Relaxed structures from a DFT study of interstitial O in SiO2 (P3221)

They can include metastable forms, forms that only their symmetry keeps from distorting, and reference structures, such as a clean host or a free molecule. Many lattices were held, and may come from another functional. Learned potentials proposed many of the starting structures, and made any amorphous part.

A supercell with the defect (49 O and 24 Si atoms, charge -2), relaxed in r2SCAN:
73
Lattice="0 -8.5203 -5.416 0 8.5203 -5.416 9.8384 0 -5.416" pbc="T T T"
O 8.188 0.756 -13.74
O 6.243 -0.934 -13.47
O 8.639 3.288 -13.324
Si 9.808 -4.217 -12.735
Si 7.213 0.057 -12.664
Si 9.748 4.257 -12.649
O 8.811 -3.208 -11.948
O 6.279 1.135 -11.922
O 8.989 5.444 -11.882
O 8.084 -0.704 -11.551
O 3.253 -0.614 -11.469
O 5.651 3.599 -11.469
Si 8.638 -2.051 -10.861
Si 6.184 2.254 -10.762
Si 8.861 6.611 -10.761
Si 3.711 -1.975 -10.726
O 7.55 -5.975 -10.182
O 2.753 2.364 -10.182
O 7.65 2.554 -10.151
O 5.129 -1.652 -10.003
O 0.353 -1.543 -10.001
O 2.709 -2.766 -9.758
O 7.553 -2.595 -9.782
O 7.724 6.133 -9.723
O 5.201 1.758 -9.589
Si 8.613 -6.387 -9.041
Si 6.187 -2.304 -8.99
O 2.347 -0.486 -8.959
Si 8.687 2.021 -9.022
Si 6.289 6.31 -9.045
Si 1.482 -2.02 -8.854
Si 3.759 2.174 -8.923
O 0.716 -3.578 -8.561
O 5.653 -3.704 -8.385
O 8.117 0.623 -8.439
O 3.921 3.675 -8.323
O 6.088 5.007 -8.125
O 3.813 -5.502 -7.9
O 6.442 -1.284 -7.767
O 8.828 3.089 -7.831
O 3.357 1.287 -7.69
Si 2.361 -0.114 -7.346
Si 4.862 4.407 -7.263
Si 4.709 -4.339 -7.234
O 1.392 -1.6 -7.239
Si 7.312 -0.049 -7.216
O 1.306 -7.419 -6.566
O 3.755 -3.238 -6.582
O 4.009 5.557 -6.568
O 1.236 0.827 -6.517
O 6.331 1.032 -6.548
O 0.955 -4.863 -6.187
O 3.495 -0.633 -6.207
O 0.841 3.434 -6.229
O 8.341 -0.568 -6.099
O 5.502 3.47 -6.118
Si 3.725 -2.035 -5.497
Si 1.286 2.058 -5.509
Si 1.308 -6.251 -5.445
Si 6.131 2.168 -5.435
O 5.172 -2.011 -4.758
O 2.727 2.355 -4.832
O 0.114 -1.687 -4.605
O 0.211 -6.569 -4.303
O 2.65 -2.38 -4.344
O 5.175 1.631 -4.252
O 0.268 1.736 -4.287
Si 1.243 -2.233 -3.607
Si 3.703 1.896 -3.646
O 0.818 -3.674 -3.017
O 3.16 0.543 -2.97
O 1.332 -1.208 -2.362
Si 2.266 -0.044 -1.754

A supercell with the defect (49 O and 24 Si atoms, charge -2), relaxed in HSE06:
73
Lattice="0 -8.5203 -5.416 0 8.5203 -5.416 9.8384 0 -5.416" pbc="T T T"
O 8.209 0.785 -13.714
O 6.267 -0.909 -13.503
O 8.657 3.318 -13.343
Si 9.812 -4.221 -12.733
Si 7.228 0.06 -12.667
Si 9.77 4.261 -12.65
O 8.816 -3.228 -11.935
O 6.293 1.117 -11.906
O 9.022 5.439 -11.868
O 8.091 -0.725 -11.571
O 3.252 -0.634 -11.48
O 5.649 3.577 -11.481
Si 8.625 -2.065 -10.863
Si 6.177 2.242 -10.759
Si 8.858 6.605 -10.758
Si 3.695 -1.984 -10.716
O 7.542 -5.979 -10.167
O 2.744 2.381 -10.168
O 7.63 2.557 -10.134
O 5.098 -1.651 -9.978
O 0.325 -1.534 -9.968
O 2.679 -2.77 -9.767
O 7.521 -2.596 -9.804
O 7.701 6.117 -9.753
O 5.184 1.749 -9.6
Si 6.283 6.321 -9.053
Si 8.619 -6.372 -9.039
Si 6.175 -2.299 -8.988
O 2.344 -0.497 -8.962
Si 8.682 2.025 -9.024
Si 3.756 2.177 -8.921
Si 1.472 -2.017 -8.848
O 0.711 -3.569 -8.551
O 5.654 -3.692 -8.37
O 8.121 0.632 -8.43
O 3.942 3.669 -8.316
O 6.082 5.039 -8.111
O 3.814 -5.489 -7.913
O 6.454 -1.279 -7.776
O 8.84 3.089 -7.838
O 3.346 1.284 -7.701
Si 2.365 -0.122 -7.353
Si 4.871 4.408 -7.256
Si 4.711 -4.341 -7.232
O 1.402 -1.6 -7.237
Si 7.321 -0.051 -7.214
O 1.325 -7.42 -6.558
O 3.759 -3.251 -6.568
O 1.248 0.811 -6.511
O 6.344 1.02 -6.534
O 4.012 5.535 -6.54
O 0.961 -4.871 -6.196
O 3.512 -0.641 -6.233
O 0.851 3.414 -6.246
O 8.35 -0.583 -6.108
O 5.526 3.463 -6.133
Si 3.721 -2.034 -5.505
Si 1.283 2.046 -5.514
Si 1.31 -6.249 -5.445
Si 6.135 2.164 -5.434
O 2.712 2.349 -4.822
O 5.154 -2.008 -4.747
O 0.088 -1.704 -4.59
O 2.634 -2.359 -4.363
O 0.205 -6.564 -4.317
O 5.164 1.641 -4.264
O 0.248 1.734 -4.309
Si 1.24 -2.222 -3.61
Si 3.7 1.905 -3.647
O 0.848 -3.66 -3
O 3.175 0.556 -2.957
O 1.335 -1.184 -2.381
Si 2.276 -0.04 -1.756

A supercell with the defect (49 O and 24 Si atoms, charge -2), relaxed in PBEsol:
73
Lattice="0 -8.5203 -5.416 0 8.5203 -5.416 9.8384 0 -5.416" pbc="T T T"
O 8.163 0.736 -13.768
O 6.216 -0.964 -13.441
O 8.608 3.276 -13.306
Si 9.801 -4.211 -12.737
Si 7.193 0.055 -12.663
Si 9.728 4.257 -12.648
O 8.787 -3.19 -11.971
O 6.249 1.143 -11.932
O 8.967 5.463 -11.896
O 8.088 -0.67 -11.533
O 3.255 -0.57 -11.456
O 5.65 3.621 -11.46
Si 8.647 -2.034 -10.864
Si 6.185 2.263 -10.76
Si 8.876 6.626 -10.754
Si 3.712 -1.942 -10.71
O 7.564 -5.956 -10.206
O 2.766 2.36 -10.202
O 7.67 2.558 -10.171
O 5.142 -1.613 -9.991
O 0.393 -1.529 -10.019
O 2.721 -2.82 -9.785
O 7.573 -2.593 -9.768
O 0.224 1.938 -9.697
O 7.759 6.133 -9.689
O 5.216 1.773 -9.561
Si 8.605 -6.391 -9.043
Si 6.194 -2.302 -8.983
O 2.44 -0.548 -8.962
Si 8.695 2.013 -9.025
Si 6.299 6.29 -9.04
Si 1.508 -2.049 -8.863
Si 3.753 2.181 -8.917
O 0.724 -3.597 -8.578
O 8.117 0.604 -8.453
O 5.652 -3.72 -8.407
O 3.874 3.69 -8.305
O 6.098 4.958 -8.148
O 3.796 -5.515 -7.892
O 8.82 3.081 -7.821
O 6.442 -1.307 -7.728
O 3.346 1.285 -7.683
Si 2.364 -0.128 -7.348
Si 4.848 4.42 -7.258
Si 4.702 -4.341 -7.242
O 1.37 -1.599 -7.248
Si 7.31 -0.046 -7.207
O 1.277 -7.404 -6.589
O 3.734 -3.229 -6.603
O 6.312 1.05 -6.572
O 4.035 5.623 -6.59
O 1.211 0.824 -6.545
O 0.945 -4.837 -6.164
O 3.484 -0.618 -6.175
O 0.831 3.449 -6.214
O 8.344 -0.534 -6.068
O 5.47 3.49 -6.087
Si 3.731 -2.039 -5.49
Si 1.289 2.054 -5.522
Si 1.302 -6.244 -5.447
Si 6.127 2.177 -5.434
O 2.747 2.36 -4.864
O 5.2 -2.019 -4.78
O 0.143 -1.67 -4.623
O 2.676 -2.407 -4.314
O 0.291 1.719 -4.274
O 5.194 1.613 -4.233
Si 3.702 1.888 -3.655
Si 1.248 -2.245 -3.602
O 0.798 -3.697 -3.037
O 3.139 0.524 -2.998
O 1.318 -1.23 -2.336
Si 2.253 -0.04 -1.756

A supercell with the defect (49 O and 24 Si atoms, charge -2), relaxed in RPBE:
73
Lattice="0 -8.5203 -5.416 0 8.5203 -5.416 9.8384 0 -5.416" pbc="T T T"
O 8.165 0.695 -13.79
O 6.199 -0.986 -13.411
O 8.602 3.236 -13.278
Si 9.791 -4.213 -12.733
Si 7.19 0.048 -12.659
Si 9.706 4.256 -12.639
O 8.768 -3.184 -11.974
O 6.246 1.163 -11.955
O 8.91 5.473 -11.926
O 8.085 -0.654 -11.505
O 3.275 -0.545 -11.457
O 5.656 3.645 -11.442
Si 8.657 -2.028 -10.854
Si 6.2 2.272 -10.763
Si 8.86 6.629 -10.766
Si 3.72 -1.94 -10.727
O 7.589 -5.949 -10.214
O 2.787 2.352 -10.22
O 7.696 2.567 -10.186
O 0.401 -1.539 -10.059
O 5.168 -1.624 -10.025
O 2.733 -2.827 -9.794
O 7.606 -2.595 -9.73
O 0.248 1.917 -9.681
O 7.774 6.128 -9.667
O 5.242 1.761 -9.557
Si 8.617 -6.415 -9.04
Si 6.199 -2.306 -8.982
O 2.443 -0.549 -8.963
Si 8.703 2.005 -9.022
Si 6.301 6.282 -9.036
Si 1.501 -2.05 -8.876
Si 3.767 2.167 -8.921
O 0.723 -3.616 -8.584
O 8.115 0.583 -8.469
O 5.657 -3.734 -8.415
O 3.862 3.678 -8.298
O 6.099 4.929 -8.166
O 3.79 -5.525 -7.876
O 8.804 3.069 -7.803
O 6.401 -1.297 -7.72
O 3.369 1.271 -7.681
O 1.318 -1.581 -7.265
Si 2.342 -0.121 -7.348
Si 4.841 4.419 -7.26
Si 4.702 -4.339 -7.238
Si 7.287 -0.035 -7.213
O 1.27 -7.398 -6.606
O 3.727 -3.218 -6.613
O 1.187 0.873 -6.573
O 6.298 1.089 -6.599
O 4.012 5.637 -6.629
O 0.82 3.498 -6.167
O 0.941 -4.824 -6.147
O 3.437 -0.614 -6.14
O 8.314 -0.515 -6.054
O 5.47 3.529 -6.052
Si 3.731 -2.04 -5.478
Si 1.29 2.079 -5.515
Si 1.31 -6.245 -5.448
Si 6.137 2.197 -5.431
O 2.765 2.38 -4.875
O 5.218 -1.999 -4.795
O 0.172 -1.662 -4.632
O 2.697 -2.444 -4.288
O 5.213 1.61 -4.226
O 0.315 1.711 -4.25
Si 3.709 1.887 -3.659
Si 1.256 -2.261 -3.593
O 0.781 -3.717 -3.041
O 3.138 0.509 -3.023
O 1.32 -1.248 -2.318
Si 2.257 -0.039 -1.763
